Relaxed surfaces of Zn12Sn5Si7N24 (P1)

Miller indices refer to the conventional cell with roughly a = 8.4 Å, b = 7.6 Å, c = 9.9 Å, alpha = 87.7°, beta = 82.4°, gamma = 118.0°. A slab's termination, or an adsorbate's site, needn't be the most stable one. Unless it was free, the lattice is the bulk crystal's, which may come from another functional.

A (2-10) slab (72 N, 21 Si, 15 Sn and 36 Zn atoms), relaxed in r2SCAN+rVV10 with the first 48 atoms held:
144
Lattice="9.9112 0 0 -1.721 13.2927 0 0 0 26.0253" pbc="T T F"
Zn 3.907 0.68 11.32
Zn 6.623 5.169 11.326
Zn -0.617 9.511 11.309
N 1.221 12.2 11.422
N 5.713 3.335 11.492
N 8.144 7.783 11.467
Sn 3.726 3.828 11.618
Si 6.441 8.276 11.638
Sn -0.747 12.729 11.622
N 2.544 2.151 11.775
N 5.417 6.814 11.801
N 8.031 11.035 11.758
N 7.951 1.864 12.332
Sn 9.145 3.543 12.281
N 0.692 6.36 12.326
Sn 1.964 7.991 12.287
Sn 4.694 12.399 12.281
N 3.481 10.739 12.367
N 5.363 0.784 12.711
Si 6.297 2.243 12.74
N 8.071 5.207 12.72
Si 8.91 6.726 12.667
N 0.884 9.661 12.69
Si 1.804 11.138 12.669
N 6.325 9.278 13.087
N 0.82 0.531 13.333
Si 1.778 1.983 13.341
N 3.633 4.98 13.289
Si 4.563 6.465 13.311
Si 7.229 10.785 13.276
N 0.714 3.334 13.678
Zn 1.661 5.136 13.737
N 3.449 7.768 13.677
N 6.163 12.125 13.666
Zn 8.781 0.678 13.788
Zn 4.427 9.543 13.758
N 8.787 7.525 14.211
N 1.636 11.956 14.221
Zn -0.147 9.282 14.345
Zn 4.357 0.449 14.391
N 6.193 2.906 14.387
Zn 7.033 4.784 14.376
N 8.426 10.754 14.543
N 3.013 1.937 14.565
N 5.75 6.333 14.568
Zn 6.859 8.024 14.645
Zn 4.206 3.58 14.716
Zn -0.329 12.443 14.695
N 2.702 5.269 7.202
Sn 3.313 10.285 7.16
N 9.619 0.833 7.363
Zn 0.665 2.516 7.427
Zn 3.447 7.058 7.433
N 5.336 9.703 7.377
N -0.481 4.105 7.549
Zn 6.102 11.428 7.463
Sn 0.773 5.661 7.58
N 2.222 8.516 7.591
N 5.2 13.146 7.751
Sn 3.48 0.925 7.873
Si 8.045 1.065 7.892
Sn 6.087 5.366 8.181
N 7.648 8.207 8.229
Sn -1.076 9.804 8.207
N 4.914 3.778 8.261
N 0.432 12.712 8.259
N 2.353 2.645 8.413
Si 3.237 4.155 8.435
N 5.102 7.091 8.465
Si 5.978 8.623 8.516
N 7.809 11.51 8.484
Si -1.214 13.032 8.482
N 7.741 2.354 8.948
Si 8.668 3.849 9.092
Si 1.51 8.336 9.133
N 3.34 11.271 9.077
N 0.511 6.872 9.167
Si 4.215 12.761 9.166
N 4.843 0.787 9.491
N 7.612 5.18 9.489
N 0.443 9.67 9.527
Zn 1.406 11.5 9.527
Zn 5.805 2.526 9.577
Zn 8.477 7.03 9.617
N 3.033 4.945 10.031
N 0.265 0.522 10.05
Zn 1.331 2.252 10.156
Zn 4.065 6.74 10.24
N 5.869 9.187 10.223
Zn 6.719 11.053 10.235
N -0.045 3.756 10.353
N 2.718 8.216 10.387
N 5.448 12.619 10.402
Zn 3.884 9.899 10.485
Zn 8.294 0.99 10.588
Zn 1.101 5.454 10.562
Zn -0.297 3.213 15.482
Zn 2.506 7.674 15.494
Zn 5.216 12.168 15.494
N 8.476 1.478 15.613
N 1.548 5.889 15.568
N 4.299 10.33 15.583
Si 6.779 1.964 15.789
Sn -0.407 6.44 15.803
Sn 2.318 10.825 15.795
N 8.365 4.735 15.886
N 1.141 9.123 15.927
N 5.744 0.51 15.951
N 1.02 0.081 16.469
Sn 2.285 1.707 16.511
N 3.792 4.476 16.507
Sn 5.009 6.13 16.505
N 6.542 8.88 16.497
Sn 7.747 10.553 16.509
Si 9.251 0.444 16.884
N 1.191 3.372 16.882
Si 2.118 4.855 16.89
N 3.951 7.811 16.917
Si 4.878 9.293 16.909
N 6.666 12.224 16.899
N 6.672 2.989 17.24
Si 4.883 0.226 17.534
Si 7.566 4.518 17.455
N 2.219 12.019 17.487
Zn 4.748 3.154 17.606
N -0.554 7.534 17.575
Si 0.391 9.032 17.567
Zn 7.407 7.551 17.703
Zn 0.257 12.088 17.669
N 3.791 1.514 17.817
N 6.522 5.844 17.779
N -0.626 10.393 17.78
N 9.175 1.211 18.396
Zn -0.058 2.96 18.387
N 1.941 5.674 18.372
Zn 2.641 7.426 18.394
N 4.737 10.105 18.395
Zn 5.391 11.874 18.403
Zn 7.312 1.553 18.638
N 8.744 4.468 18.694
Zn 0.071 5.898 18.698
N 1.639 9.004 18.73
Zn 2.874 10.428 18.695
N 6.078 0.133 18.752

A (-111) slab (48 N, 14 Si, 10 Sn and 24 Zn atoms), relaxed in r2SCAN+rVV10 with the first 48 atoms held:
96
Lattice="8.2688 0 0 -1.5788 12.1162 0 0 0 23.5687" pbc="T T F"
N 0.501 4.46 9.625
N 3.771 0.459 9.671
N 5.446 8.547 9.653
Zn 2.491 2.024 9.767
Si 4.939 3.975 9.84
Zn 7.461 6.032 9.805
N 6.054 2.648 9.934
N 2.766 6.704 9.9
Si 1.684 8.067 9.889
Zn 4.184 10.13 9.867
N -0.509 10.75 9.936
Si 6.67 12.097 9.978
N 5.71 5.345 10.642
N 0.789 1.341 10.712
N 3.464 3.569 10.673
Zn 2.075 5.03 10.717
N 0.18 7.628 10.697
N 2.462 9.394 10.724
Zn 5.399 0.951 10.763
Sn 7.868 3.023 10.762
Sn 4.568 7.066 10.76
Zn 7.024 9.105 10.771
Sn 1.308 11.098 10.763
N 5.26 11.609 10.946
Sn 3.706 3.031 12.623
Sn 0.462 7.073 12.645
Si 5.421 11.098 12.646
Zn 1.202 0.936 12.682
N 4.877 1.358 12.677
N 7.594 3.571 12.713
Zn 6.201 5.056 12.667
N 1.599 5.359 12.683
N 4.31 7.616 12.715
Zn 2.934 9.106 12.712
N 6.401 9.599 12.702
N 1.094 11.616 12.722
N 3.823 10.82 13.343
N 1.89 2.652 13.465
Si 0.821 4.024 13.507
N 6.897 6.784 13.472
Si 5.788 8.141 13.497
Si 2.606 12.096 13.472
N 7.795 0.239 13.627
Zn 6.609 1.949 13.554
Zn 3.308 6.054 13.592
Zn -0.03 10.103 13.569
N 4.592 4.501 13.74
N 1.283 8.543 13.817
N 7.635 3.511 7.17
N 1.589 5.438 7.219
N 4.276 7.624 7.176
N 0.988 11.688 7.199
N 4.684 1.577 7.342
Sn 0.414 7.019 7.255
N 6.628 9.398 7.256
Sn 5.489 11.018 7.278
Zn 1.319 0.963 7.445
Zn 6.314 4.841 7.387
Zn 3.042 9.02 7.441
Si 3.736 2.909 7.58
N 2.069 2.779 7.835
Si 3.993 0.069 7.94
Si 0.792 4.039 7.896
Zn 3.347 6.08 7.899
N 6.819 6.676 7.934
Si 5.708 8.054 7.941
N 3.596 10.855 7.942
Zn 6.581 2.07 7.966
Zn 0.082 10.173 7.989
N 4.494 4.334 8.146
N 1.288 8.568 8.242
N 7.832 0.482 8.318
N 3.762 0.449 15.127
N 0.44 4.526 15.157
N 5.421 8.563 15.174
Zn 2.52 2.053 15.391
N 6.018 2.681 15.418
Zn -0.773 6.131 15.446
Zn 4.225 10.17 15.405
N -0.558 10.747 15.448
Si 6.541 12.061 15.397
Si 4.873 4.022 15.45
N 2.725 6.726 15.476
Si 1.583 8.069 15.518
Zn 5.472 0.895 16
N 0.749 1.33 16.006
Zn 2.187 4.912 15.996
Zn -1.104 8.955 16.016
Sn 7.874 2.943 16.125
N 5.76 5.377 16.148
Sn 4.599 6.982 16.139
Sn 1.308 11.026 16.113
N 3.453 3.545 16.222
N 2.492 9.44 16.152
N 5.153 11.651 16.247
N 0.168 7.607 16.304

A (113) slab (96 N, 28 Si, 20 Sn and 48 Zn atoms), relaxed in r2SCAN+rVV10 with the first 96 atoms held:
192
Lattice="13.7241 0 0 5.8964 14.4571 0 0 0 23.9581" pbc="T T F"
N 11.192 12.905 9.909
N 7.205 3.275 9.978
N 9.199 8.082 10.007
N 6.064 9.297 10.034
Sn 6.07 0.352 10.139
N 10.374 2.389 10.147
Zn 13.913 2.804 10.131
Zn 5.038 6.45 10.133
Zn 15.85 7.517 10.138
Sn 10 9.975 10.15
Zn 6.979 11.164 10.133
N 14.253 11.984 10.079
Zn 17.871 12.375 10.109
Si 14.893 13.601 10.132
N 13.282 0.853 10.244
Zn 3.055 1.592 10.177
Si 11.014 4.02 10.156
Sn 8.032 5.152 10.153
N 12.468 7.012 10.22
Si 12.962 8.707 10.166
N 17.22 10.471 10.222
N 4.086 4.636 10.289
N 8.08 14.228 10.265
N 15.026 5.65 10.401
N 7.936 0.234 10.974
N 12.583 4.185 10.959
N 9.884 5.032 10.997
Zn 10.568 6.936 11.04
N 14.495 8.766 10.977
Si 4.585 9.362 11.009
N 11.865 9.804 10.962
Zn 12.483 11.761 11.031
N 16.434 13.561 10.963
Sn 11.434 0.95 11.115
Zn 8.538 2.175 11.099
N 1.916 2.978 11.097
Zn 5.506 3.404 11.142
Si 2.538 4.594 11.122
Si 13.387 5.781 11.09
N 3.868 7.783 11.082
Zn 7.438 8.18 11.058
Sn 15.376 10.607 11.076
N 5.87 12.605 11.07
Zn 9.465 13.033 11.104
Si 6.545 14.209 11.081
N 4.8 1.507 11.254
N 6.745 6.257 11.281
N 8.728 11.139 11.251
N 0.86 0.248 12.747
N 4.846 9.878 12.677
N 2.853 5.055 12.775
N 13.442 6.27 12.803
N 7.908 8.957 12.848
Si 4.668 0.993 12.925
Sn 1.687 2.125 12.921
Zn 12.417 3.423 12.902
Zn 9.505 4.49 12.906
Si 6.617 5.681 12.934
Sn 3.654 6.949 12.918
Zn 14.358 8.137 12.902
Zn 11.525 9.348 12.877
Si 8.548 10.574 12.9
Sn 5.621 11.782 12.908
Zn 16.33 13.023 12.945
N 9.925 13.819 12.916
Zn 13.464 14.235 12.899
N 6.122 3.985 12.989
N 10.874 7.444 12.99
N 15.458 11.201 13.034
N 12.833 12.284 13.013
N 11.464 1.609 13.057
N 8.68 2.623 13.169
N 6.237 1.158 13.727
N 8.15 5.739 13.745
N 5.52 6.777 13.73
N 10.089 10.534 13.732
N 7.487 11.664 13.743
N 3.539 2.005 13.765
Zn 4.223 3.909 13.808
Zn 14.817 5.153 13.826
Si 11.964 6.335 13.778
Sn 9.03 7.58 13.845
Zn 6.138 8.734 13.8
N 13.249 9.578 13.838
Zn 12.885 0.377 13.911
Si 9.917 1.567 13.89
Si 7.042 2.754 13.859
N 11.247 4.756 13.85
Zn 16.843 10.006 13.872
Si 13.924 11.182 13.85
Sn 10.985 12.38 13.883
Zn 8.089 13.606 13.867
N 15.191 14.408 13.865
N 14.123 3.23 14.05
N 16.107 8.113 14.02
N 18.075 12.937 14.023
N 0.99 0.564 7.34
N 11.553 1.418 7.332
N 13.489 6.231 7.291
N 15.516 11.004 7.298
N 8.526 2.834 7.431
Sn 12.309 3.241 7.384
N 2.987 5.464 7.449
Sn 14.274 8.044 7.361
N 12.469 12.43 7.383
Sn 16.224 12.845 7.369
N 9.87 13.533 7.437
Zn 4.584 0.868 7.512
N 5.933 3.958 7.509
N 10.403 7.668 7.465
N 5.082 10.017 7.517
Zn 9.363 4.501 7.609
Zn 6.502 5.778 7.569
Zn 11.318 9.299 7.618
Zn 8.445 10.418 7.593
Zn 13.287 14.116 7.592
Si 1.568 2.045 7.73
N 7.651 8.688 7.723
Si 5.536 11.578 7.748
Si 3.593 6.952 7.778
N 3.195 2.186 8.138
N 14.269 3.316 8.115
N 7.145 11.822 8.14
N 18.202 12.847 8.056
Zn 12.922 0.323 8.155
Zn 9.807 1.647 8.215
Si 7.055 2.838 8.235
Zn 14.866 5.229 8.245
Zn 11.744 6.472 8.206
N 5.222 7.239 8.156
N 16.198 8.136 8.155
Zn 16.912 9.983 8.185
Zn 13.74 11.227 8.176
Si 10.988 12.437 8.182
Sn 8.063 13.644 8.245
N 6.324 1.224 8.258
Sn 4.113 4.016 8.29
N 8.271 6.018 8.293
Si 8.932 7.64 8.291
Si 6.059 8.823 8.31
N 10.218 10.838 8.257
N 11.181 4.557 8.472
N 13.13 9.305 8.497
N 15.12 14.18 8.468
N 12.218 6.888 15.441
N 10.228 2.058 15.549
N 14.124 11.735 15.517
N 7.118 3.279 15.565
N 15.277 5.949 15.69
Zn 5.246 6.326 15.739
Si 15.893 7.604 15.706
Si 17.925 12.472 15.723
N 13.504 1.008 15.824
Zn 3.239 1.503 15.823
Si 13.983 2.738 15.752
Sn 10.991 3.963 15.782
N 4.563 4.459 15.812
Sn 12.969 8.805 15.777
N 17.355 10.789 15.755
Zn 7.149 11.182 15.778
Sn 14.931 13.63 15.805
Zn 8.024 5.126 15.901
N 9.12 8.195 15.857
N 6.499 9.289 15.853
N 10.985 13.058 15.906
N 8.269 14.114 15.96
Zn 9.982 9.979 16.147
Si 5.549 3.116 16.207
Si 6.578 14.08 16.205
Zn 6.059 0.307 16.317
Zn 11.536 0.808 16.313
Zn 13.419 5.572 16.252
Si 7.509 7.971 16.333
Zn 15.439 10.485 16.267
N 5.823 12.625 16.33
Zn 8.407 1.979 16.424
N 1.827 2.75 16.45
Zn 10.41 6.772 16.44
N 3.745 7.478 16.417
Si 9.367 12.821 16.379
N 12.882 3.754 16.54
Sn 2.682 4.506 16.542
N 14.874 8.675 16.521
Zn 12.334 11.643 16.5
N 16.835 13.467 16.54
Sn 4.616 9.238 16.615
N 6.882 6.533 16.716
N 4.891 1.765 16.802
N 9.725 5.06 16.844
N 8.784 11.372 16.777
N 11.743 9.896 16.894
N 7.842 0.257 16.97

A (101) slab (48 N, 14 Si, 10 Sn and 24 Zn atoms), relaxed in r2SCAN+rVV10 with the first 47 atoms held:
96
Lattice="7.5559 0 0 3.1873 11.3296 0 0 0 25.8989" pbc="T T F"
N 6.233 0.061 10.496
Si 8.254 10.1 10.531
Zn 3.789 10.771 10.532
N 1.879 1.049 10.556
Si 1.105 2.611 10.591
Zn 4.146 3.234 10.564
N 5.467 4.768 10.571
Si 4.616 6.278 10.566
Zn 7.78 6.92 10.573
N 5.803 7.566 10.57
N 9.017 8.537 10.555
N 2.22 3.975 10.731
N 7.648 2.7 11.997
N 3.526 6.284 11.961
N 7.281 10.272 11.977
Zn 3.049 0.698 12.138
Sn 6.207 1.259 12.143
Zn 6.703 4.485 12.144
Si 2.26 5.03 12.146
Zn 2.659 8.176 12.131
Sn 5.844 8.812 12.175
N 4.4 2.186 12.294
N 8.24 5.839 12.342
N 4.012 9.711 12.306
N 2.645 4.012 13.557
N 1.862 0.634 13.729
Zn 1.165 2.556 13.714
Si 4.218 3.206 13.694
N 5.479 4.399 13.723
Zn 4.683 6.246 13.706
Si 7.888 6.876 13.744
N 6.266 7.554 13.74
N 9.049 8.162 13.74
Zn 8.31 10.037 13.742
Si 3.844 10.708 13.749
N 6.617 0.068 13.759
N 4.403 2.237 15.158
N 8.045 5.975 15.23
N 4.078 9.743 15.19
Zn 2.313 5.037 15.296
Sn 3.074 0.664 15.356
Zn 6.24 1.23 15.357
Sn 6.666 4.45 15.367
Sn 2.696 8.229 15.37
Zn 5.88 8.754 15.376
N 7.671 2.673 15.502
N 7.274 10.221 15.504
N 6.552 0.1 7.231
N 6.151 7.645 7.226
N 1.831 0.619 7.305
N 2.561 3.888 7.286
N 5.407 4.391 7.298
N 8.988 8.173 7.294
Zn 4.881 6.268 7.441
Zn 8.467 10.05 7.441
Zn 1.308 2.492 7.459
Si 4.093 3.427 7.64
Si 7.679 7.194 7.615
Si 3.71 10.965 7.615
Zn 6.25 1.273 8.823
N 4.438 2.184 8.781
N 8.014 5.954 8.76
N 4.046 9.716 8.754
Sn 3.077 0.641 8.909
Sn 6.649 4.425 8.903
Zn 2.243 5.026 8.901
Sn 2.672 8.184 8.901
Zn 5.831 8.768 8.85
N 7.692 2.7 9.123
N 3.681 6.431 9.089
N 7.253 10.204 9.092
N 3.758 6.486 15.53
N 6.178 0.039 17.049
N 1.841 1.003 16.983
Si 1.067 2.552 16.981
Zn 4.152 3.222 17.001
N 2.25 3.842 16.959
N 5.453 4.802 17.012
Si 4.668 6.356 17.043
N 9.052 8.551 17.027
Si 8.197 10.063 16.999
Zn 3.748 10.78 17.006
Zn 7.757 7.008 17.095
N 5.837 7.697 17.152
Si 5.681 9.089 18.159
N 7.013 10.103 18.26
N 7.603 2.751 18.37
N 3.643 6.483 18.412
Zn 2.906 8.3 18.442
Zn 3.149 0.644 18.45
Sn 6.075 1.479 18.511
Zn 6.78 4.561 18.466
Sn 2.138 5.193 18.504
N 4.21 9.669 18.614
N 4.247 2.189 18.766
N 7.931 6.018 18.85

A (3-11) slab (96 N, 28 Si, 20 Sn and 48 Zn atoms), relaxed in r2SCAN+rVV10 with the first 96 atoms held:
192
Lattice="12.7025 0 0 -0.0001 15.6133 0 0 0 23.9736" pbc="T T F"
N 2.227 11.217 9.91
N 5.471 0.623 9.983
N 5.445 11.016 9.981
Sn 11.804 2.615 10.143
N 5.704 5.723 10.077
N 2.258 6.146 10.113
Si 2.277 7.898 10.13
Si 2.268 12.974 10.095
Zn 5.403 13.025 10.138
Sn 11.806 13.019 10.141
N 11.692 0.559 10.236
N 2.214 0.882 10.174
Si 2.268 2.621 10.165
Zn 5.447 2.668 10.171
Zn 8.656 2.676 10.225
Zn 5.446 7.763 10.156
Zn 8.648 7.774 10.211
Sn 11.797 7.833 10.151
Zn 8.694 13.042 10.206
N 8.888 0.637 10.321
N 11.595 5.778 10.263
N 8.83 11.027 10.266
N 11.682 10.969 10.276
N 8.631 5.699 10.383
N 0.854 3.213 11.012
N 3.686 3.23 10.967
N 0.856 8.423 11.011
N 3.709 8.408 10.963
Zn 3.789 10.43 11.017
N 0.876 13.556 10.992
N 3.663 13.575 10.952
Zn 3.805 0.007 11.063
Sn 7.086 0.015 11.08
Si 10.308 0.014 11.148
N 10.26 3.468 11.144
Zn 0.741 5.244 11.114
Si 7.072 5.226 11.106
Si 10.164 5.201 11.121
Zn 3.881 5.255 11.06
N 10.233 8.689 11.121
Zn 0.789 10.447 11.12
Sn 7.051 10.445 11.096
Si 10.234 10.429 11.099
N 10.269 13.895 11.13
N 7.023 8.408 11.25
Zn 0.722 15.598 11.174
N 7.027 3.444 11.294
N 7.019 13.58 11.27
N 6.959 6.018 12.679
N 10.436 0.524 12.847
N 10.176 5.817 12.751
N 10.203 11.037 12.752
N 6.99 0.947 12.883
Sn 3.826 2.634 12.921
Zn 10.178 2.564 12.925
Si 7.009 2.699 12.899
Sn 3.836 7.82 12.911
Si 7 7.775 12.865
Zn 10.135 7.825 12.908
N 6.946 11.297 12.944
Sn 3.833 13.029 12.912
Si 7 13.035 12.934
Zn 10.178 13.082 12.941
N 3.624 0.579 13.032
Zn 0.677 2.575 12.98
N 0.86 5.828 13.036
N 3.711 5.77 13.046
Zn 0.724 7.843 12.975
N 3.721 10.973 13.005
Zn 0.685 13.09 12.995
N 0.917 11.051 13.091
N 0.66 0.5 13.153
N 8.441 3.209 13.732
N 8.395 8.376 13.722
N 8.418 13.644 13.737
Zn 8.612 0.056 13.829
N 5.588 3.224 13.78
Zn 8.521 5.231 13.786
N 5.608 8.357 13.761
Zn 8.537 10.421 13.833
Sn 11.818 10.429 13.849
N 5.585 13.627 13.782
Si 2.193 0.002 13.891
Zn 5.473 0.045 13.883
Si 11.804 0.027 13.875
N 2.263 3.49 13.891
Si 2.264 5.23 13.868
Zn 5.521 5.248 13.89
Sn 11.783 5.246 13.866
N 2.299 8.696 13.9
Si 2.337 10.428 13.918
Zn 5.454 10.399 13.944
N 2.289 13.882 13.914
N 11.755 3.209 14.019
N 11.751 8.381 14.039
N 11.759 13.858 14.064
N 0.748 0.614 7.059
N 0.754 5.928 7.126
N 10.176 0.877 7.231
N 10.147 6.07 7.285
N 10.214 11.231 7.267
Sn 7.077 7.728 7.417
N 0.964 10.857 7.366
N 4.084 0.645 7.489
Zn 0.661 2.438 7.5
Sn 7.086 2.511 7.45
N 6.966 5.767 7.543
Zn 0.736 7.788 7.518
N 6.859 10.985 7.544
Zn 0.721 12.716 7.539
Sn 7.064 12.946 7.451
N 6.958 0.546 7.595
N 4.137 5.891 7.616
N 3.883 10.898 7.648
Si 10.244 2.434 7.663
Zn 3.909 2.523 7.749
Si 10.228 7.634 7.683
Zn 3.866 12.817 7.743
Si 10.257 12.801 7.652
Zn 3.879 7.778 7.774
Zn 11.808 15.594 7.819
Zn 11.815 5.256 7.883
Zn 11.877 10.417 7.967
N 11.651 3.254 8.129
N 11.638 8.437 8.147
N 11.688 13.597 8.101
Sn 2.261 0.06 8.218
N 8.821 3.248 8.178
Sn 2.282 5.279 8.213
N 8.803 8.456 8.184
Zn 8.727 10.448 8.236
N 8.836 13.646 8.152
Zn 8.793 0.039 8.28
Si 5.445 0.054 8.289
N 5.536 3.499 8.281
Zn 8.734 5.245 8.313
N 5.546 8.687 8.307
Si 2.308 10.436 8.299
Si 5.385 10.438 8.309
N 5.476 13.891 8.262
Si 5.527 5.264 8.351
N 2.246 3.221 8.501
N 2.29 8.649 8.531
N 2.253 13.63 8.473
N 11.692 0.846 15.45
N 2.217 0.645 15.528
N 2.254 5.841 15.554
N 2.486 11.018 15.6
Si 11.773 2.625 15.696
Sn 8.596 2.654 15.742
Sn 8.609 7.878 15.747
N 11.732 11.381 15.688
N 8.44 0.61 15.849
Zn 2.049 2.613 15.781
Zn 5.458 2.633 15.802
N 8.443 5.822 15.837
N 11.706 6.135 15.758
Si 11.79 7.912 15.785
Sn 8.6 13.074 15.753
Si 11.788 13.154 15.757
N 5.579 0.656 15.878
N 5.545 5.842 15.922
Zn 5.387 7.829 15.881
Zn 2.121 7.87 15.87
N 8.354 11.034 15.875
Zn 2.124 13.041 15.901
Zn 5.384 13.043 15.912
N 5.405 10.997 15.998
Si 6.999 5.085 16.293
Si 3.854 10.213 16.259
Si 6.916 10.269 16.327
Zn 0.556 15.499 16.327
Si 6.996 15.477 16.281
Zn 0.571 5.053 16.393
Zn 0.655 10.37 16.397
Zn 10.229 10.396 16.445
Zn 10.244 15.535 16.367
N 10.342 3.179 16.512
Zn 10.24 5.086 16.461
N 10.328 8.499 16.52
N 0.404 3.178 16.556
Sn 3.767 4.955 16.607
N 0.446 8.511 16.565
N 3.795 8.634 16.613
N 0.446 13.645 16.607
N 10.326 13.646 16.551
Sn 3.775 15.546 16.631
N 3.762 2.987 16.702
N 7.016 3.495 16.687
N 6.999 8.676 16.682
N 7.004 13.891 16.685
N 3.771 13.599 16.799
